Relaxed structures: Tl on InAlAs2(001)

The contact is strained to fit the semiconductor's face, in one or more orientations, and the learned potential PET-MAD chose the terminations. DFT then relaxed each cell, with the semiconductor's middle held.

A periodic cell with two interfaces (Al12As26In12Tl28), relaxed in r2SCAN:
78
Lattice="4.1556 4.1556 0 -8.3112 4.1556 0 -0.2331 2.3723 41.0487" pbc="T T T"
As -6.233 4.156 0
As -2.078 4.156 0
As 2.078 4.156 0
In -2.078 2.078 1.603
In -6.233 6.233 1.603
In -2.078 6.233 1.603
As 0 2.078 3.206
As -4.156 6.233 3.206
As 0 6.233 3.206
Al -4.156 4.156 4.554
Al 0 4.156 4.554
Al -4.156 8.311 4.554
As -2.078 4.144 5.9
As 2.075 4.148 5.9
As -6.237 4.152 5.901
In -2.084 2.065 7.51
In -6.254 6.229 7.51
In -2.089 6.224 7.5
As -0.015 2.058 9.118
As -4.169 6.212 9.097
As -0.015 6.225 9.102
Al -4.179 4.142 10.459
Al -0.037 4.147 10.459
Al -4.16 8.28 10.463
As 2.056 4.102 11.796
As -6.245 4.139 11.882
As -2.117 4.151 11.869
Tl -3.617 6.234 13.445
Tl -0.463 6.201 13.4
Tl -1.513 1.996 13.622
Tl -6.738 6.243 13.73
Tl -2.508 3.555 16.294
Tl 0.69 4.275 16.412
Tl -1.802 6.837 16.596
Tl -5.232 5.833 16.658
Tl -4.438 9.059 16.678
Tl 0.351 6.204 19.058
Tl -0.503 2.79 19.224
Tl -2.945 5.371 19.267
Tl -5.482 7.736 19.556
Tl -6.246 4.522 19.709
Tl -2.888 3.462 21.944
Tl 0.466 4.313 21.894
Tl -2.006 6.636 22.177
Tl -4.539 9.258 22.203
Tl -5.297 6.059 22.539
Tl -0.535 2.91 24.684
Tl 0.42 6.218 24.758
Tl -2.38 8.517 24.916
Tl -3.088 5.353 25.097
Tl -5.705 7.687 25.559
Tl -4.545 3.957 27.781
Tl -0.372 4.612 27.805
Tl -4.055 9.346 27.796
Tl -5.627 6.709 29.008
As -2.709 6.466 29.085
As 1.855 6.597 29.082
In -2.358 4.466 30.827
In -2.285 8.508 30.764
In 1.848 4.692 30.901
As -0.259 4.461 32.436
As -4.345 8.639 32.443
As -4.409 4.427 32.471
Al -0.216 2.386 33.805
Al -4.394 6.535 33.784
Al -0.235 6.524 33.82
As -6.458 6.536 35.148
As -2.32 6.525 35.145
As 1.855 6.528 35.146
In -2.311 4.45 36.75
In 1.845 4.45 36.75
In -2.311 8.606 36.75
As -4.389 4.45 38.353
As -0.233 4.45 38.353
As -4.389 8.606 38.353
Al -0.233 2.372 39.701
Al -4.389 6.528 39.701
Al -0.233 6.528 39.701
